Relaxed structures from a DFT study of CH2NCH adsorbed on Ni/Si-terminated NiSi(010) (axes b < a < c)

They can include metastable forms and reference structures, such as a clean host or a free molecule. Learned potentials proposed many of the starting structures, and made any amorphous part.

A slab (C2H3NNi40Si40), relaxed in rev-vdW-DF2 with the first 32 atoms held:
86
Lattice="11.2008 0 0 -5.6004 10.3126 0 0 0 22.5" pbc="T T F"
Ni 1.742 0.04 6
Ni 7.342 0.04 6
Si -0.473 0.931 6
Si 5.128 0.931 6
Ni 1.058 2.618 6
Ni 6.659 2.618 6
Si 3.273 3.509 6
Si 8.873 3.509 6
Ni 1.742 5.196 6
Ni 7.343 5.196 6
Si -0.473 6.087 6
Si 5.128 6.087 6
Ni 1.058 7.774 6
Ni 6.659 7.774 6
Si -2.328 8.666 6
Si 3.273 8.666 6
Si 2.328 1.647 7.682
Si 7.928 1.647 7.682
Ni -1.058 2.538 7.682
Ni 4.542 2.538 7.682
Si 0.473 4.225 7.682
Si 6.073 4.225 7.682
Ni -1.742 5.117 7.682
Ni 3.858 5.117 7.682
Si -3.273 6.803 7.682
Si 2.328 6.803 7.682
Ni -1.058 7.695 7.682
Ni 4.542 7.695 7.682
Si 0.473 9.382 7.682
Si 6.073 9.382 7.682
Ni -1.742 10.273 7.682
Ni 3.858 10.273 7.682
Si 5.156 0.961 9.312
Ni 6.674 2.637 9.337
Si 3.269 3.554 9.348
Ni 6.648 7.778 9.348
Si -2.366 8.665 9.32
Si 3.25 8.684 9.326
Ni 1.72 0.059 9.362
Ni 7.353 0.059 9.358
Si -0.487 0.953 9.366
Ni 1.038 2.638 9.356
Si 8.903 3.494 9.389
Ni 1.739 5.206 9.38
Ni 7.354 5.191 9.378
Si -0.46 6.067 9.354
Si 5.136 6.053 9.359
Ni 1.076 7.773 9.396
Ni 4.533 7.683 10.924
Ni -1.745 10.3 10.91
Si 2.345 1.683 10.992
Ni 4.52 2.567 10.977
Si 6.073 4.21 11.032
Si -3.225 6.81 11.017
Ni -1.061 7.678 10.953
Si 0.388 9.419 10.978
Si 6.042 9.388 11.035
Ni 3.87 10.281 11.049
Si 7.916 1.647 11.054
Si 0.443 4.169 11.064
Ni -1.735 5.089 11.054
Ni 3.92 5.131 11.145
Si 2.374 6.775 11.084
Ni -1.106 2.49 11.165
Ni 1.84 0.072 12.481
Ni 7.205 0.102 12.531
Ni 7.311 5.264 12.539
Ni 0.998 7.835 12.483
Ni 1.065 2.582 12.593
Ni 6.593 2.635 12.579
Ni 1.732 5.184 12.57
Si -0.382 6.062 12.639
Ni 6.769 7.872 12.564
Si -2.28 8.68 12.65
Si 3.103 8.718 12.559
Si 5.06 0.914 12.671
Si 3.19 3.429 12.685
Si 8.717 3.498 12.713
Si -0.337 0.764 12.808
Si 5.222 6.21 12.771
N 4.275 8.682 13.934
C 5.161 7.639 14.014
C 4.607 10.023 14.4
H 9.311 0.211 14.801
H 5.772 7.617 14.93
H 5.396 9.989 15.167

A slab (C2H3NNi40Si40), relaxed in rev-vdW-DF2 with the first 32 atoms held:
86
Lattice="11.2008 0 0 -5.6004 10.3126 0 0 0 22.5" pbc="T T F"
Ni 1.742 0.04 6
Ni 7.342 0.04 6
Si -0.473 0.931 6
Si 5.128 0.931 6
Ni 1.058 2.618 6
Ni 6.659 2.618 6
Si 3.273 3.509 6
Si 8.873 3.509 6
Ni 1.742 5.196 6
Ni 7.343 5.196 6
Si -0.473 6.087 6
Si 5.128 6.087 6
Ni 1.058 7.774 6
Ni 6.659 7.774 6
Si -2.328 8.666 6
Si 3.273 8.666 6
Si 2.328 1.647 7.682
Si 7.928 1.647 7.682
Ni -1.058 2.538 7.682
Ni 4.542 2.538 7.682
Si 0.473 4.225 7.682
Si 6.073 4.225 7.682
Ni -1.742 5.117 7.682
Ni 3.858 5.117 7.682
Si -3.273 6.803 7.682
Si 2.328 6.803 7.682
Ni -1.058 7.695 7.682
Ni 4.542 7.695 7.682
Si 0.473 9.382 7.682
Si 6.073 9.382 7.682
Ni -1.742 10.273 7.682
Ni 3.858 10.273 7.682
Si -0.434 0.974 9.302
Si 5.154 6.054 9.348
Ni 1.042 7.77 9.346
Si -2.34 8.677 9.34
Si 3.226 8.659 9.311
Ni 1.761 0.06 9.358
Ni 7.319 0.065 9.352
Si 5.106 0.957 9.365
Ni 1.073 2.649 9.351
Ni 6.637 2.636 9.353
Si 3.297 3.494 9.38
Si 8.88 3.557 9.356
Ni 1.744 5.182 9.38
Ni 7.345 5.203 9.379
Si -0.481 6.059 9.376
Ni 6.682 7.77 9.395
Ni 9.45 -0.001 10.86
Ni 4.553 7.668 10.923
Si 7.943 1.697 10.994
Ni -1.086 2.566 10.997
Si 2.414 6.784 10.972
Ni -1.065 7.692 10.978
Si 0.435 9.391 11.002
Si 5.985 9.424 10.963
Si 2.305 1.648 11.056
Ni 4.481 2.501 11.149
Si 0.461 4.233 11.071
Si 6.059 4.151 11.066
Ni 3.877 5.066 11.054
Si -3.236 6.771 11.099
Ni -1.735 10.296 11.064
Ni -1.68 5.135 11.168
Ni 7.456 0.045 12.454
Ni 1.586 0.108 12.536
Ni 6.575 7.845 12.489
Ni 1.28 7.892 12.465
Ni 6.652 2.542 12.609
Ni 0.97 2.618 12.578
Ni 7.315 5.178 12.578
Ni 1.715 5.309 12.563
Si 5.21 6.054 12.643
Si -2.518 8.743 12.552
Si 10.629 0.874 12.679
Si 8.769 3.436 12.696
Si 3.072 3.504 12.703
Si 3.439 8.726 12.658
Si 5.249 0.719 12.82
Si -0.361 6.321 12.78
N -1.372 8.613 13.976
C -0.551 9.649 14.147
C -1.109 7.241 14.423
H -2.048 6.77 14.748
H 0.162 9.582 14.982
H -0.369 7.221 15.236
